Relaxed structures from a DFT study of an adlayer of NO on Ni/Si-terminated NiSi(111)

They can include metastable forms and reference structures, such as a clean host or a free molecule. Learned potentials proposed many of the starting structures, and made any amorphous part.

A slab (N15Ni42O15Si48), relaxed in rev-vdW-DF2 with the first 51 atoms held:
120
Lattice="12.2077 0 0 -3.6401 9.4845 0 0 0 25" pbc="T T F"
Si 10.925 0.632 6
Si 5.643 3.794 6
Si 0.36 6.955 6
Ni 10.224 2.833 6.214
Ni 4.942 5.995 6.214
Ni -0.341 9.156 6.214
Si 5.426 0.475 6.349
Si 0.144 3.637 6.349
Si 7.069 6.798 6.349
Si 1.746 1.488 6.425
Si 8.671 4.65 6.425
Si 3.389 7.811 6.425
Ni 3.874 2.291 6.56
Ni -1.409 5.453 6.56
Ni 5.516 8.614 6.56
Si 8.455 1.331 6.774
Si 3.172 4.492 6.774
Si -2.11 7.654 6.774
Ni 6.365 2.25 7.511
Ni 1.083 5.412 7.511
Ni 8.008 8.573 7.511
Ni -0.119 1.743 7.78
Ni 6.806 4.905 7.78
Ni 1.523 8.066 7.78
Si 9.998 2.662 8.517
Si 4.716 5.824 8.517
Si -0.567 8.985 8.517
Ni 2.372 1.702 8.731
Ni 9.297 4.863 8.731
Ni 4.015 8.025 8.731
Si 6.102 0.357 8.942
Si 4.499 2.505 8.866
Si 0.82 3.518 8.942
Si -0.783 5.667 8.866
Si 7.745 6.68 8.942
Si 6.142 8.828 8.866
Ni 8.229 1.16 9.077
Ni 2.947 4.321 9.077
Ni -2.336 7.483 9.077
Si 0.603 0.2 9.291
Si 7.528 3.361 9.291
Si 2.246 6.522 9.291
Ni 10.721 1.119 10.028
Ni 5.438 4.28 10.028
Ni 0.156 7.441 10.028
Ni 4.236 0.612 10.296
Ni -1.046 3.773 10.296
Ni 5.879 6.934 10.296
Si 2.147 1.531 11.033
Si 9.072 4.692 11.033
Si 3.789 7.854 11.033
Ni 6.704 0.568 11.183
Si -1.726 7.688 11.345
Si 8.795 1.334 11.356
Si 5.242 2.378 11.448
Si 3.574 4.571 11.392
Si -0.028 5.552 11.373
Ni 8.36 6.886 11.445
Si 6.847 8.699 11.425
Ni 1.448 3.743 11.465
Ni 0.404 0.029 11.695
Ni 7.318 3.205 11.717
Ni 2.063 6.379 11.662
Si -0.322 2.232 11.795
Si 6.541 5.407 11.816
Si 1.398 8.587 11.786
Ni 9.818 3.06 12.495
Ni -0.69 9.4 12.503
Ni 4.526 6.303 12.626
Ni 3.386 2.477 12.7
Ni -1.876 5.597 12.668
Ni 4.987 8.794 12.713
Ni 0.518 5.641 13.629
Si 9.623 1.098 13.686
Si -0.882 7.397 13.705
Ni 7.4 8.865 13.683
Ni 5.707 2.611 13.778
Si 1.426 3.129 13.807
Si 4.299 4.332 13.795
Si 8.374 6.275 13.764
Si 1 0.006 14.042
N 2.291 1.341 14.015
Si 7.928 3.15 14.043
Ni 1.125 8.296 13.984
Ni -0.578 2.036 14.064
N 9.207 4.528 14.059
Ni 6.387 5.185 14.078
N 4.031 7.44 14.39
Si 2.471 6.369 14.533
N -2.076 7.976 14.846
Si 3.166 9.029 14.827
N 8.524 1.689 14.883
N 3.119 4.772 15.02
O 9.07 7.034 15.149
O 2.125 3.757 15.26
N -0.054 5.162 15.32
Si 4.238 0.421 15.372
N 0.182 0.972 15.405
O 2.751 1.189 15.405
N 5.195 2.018 15.439
N 7.043 4.011 15.406
N 6.832 8.508 15.415
Si -1.071 3.634 15.469
O 9.666 4.438 15.454
O 7.674 0.797 15.572
Si 6.266 6.772 15.565
O 4.646 7.094 15.729
N 1.668 7.434 15.712
O 2.541 8.44 16.32
O -0.224 5.717 16.419
O 6.528 9.24 16.366
O 5.013 2.583 16.515
O -0.011 0.862 16.59
O 6.863 3.852 16.591
N 4.27 0.023 17.304
N 6.804 6.645 17.405
N -0.773 3.55 17.458
O 0.056 8.549 17.664
O 7.833 6.218 17.797
O 10.502 3.322 18.139
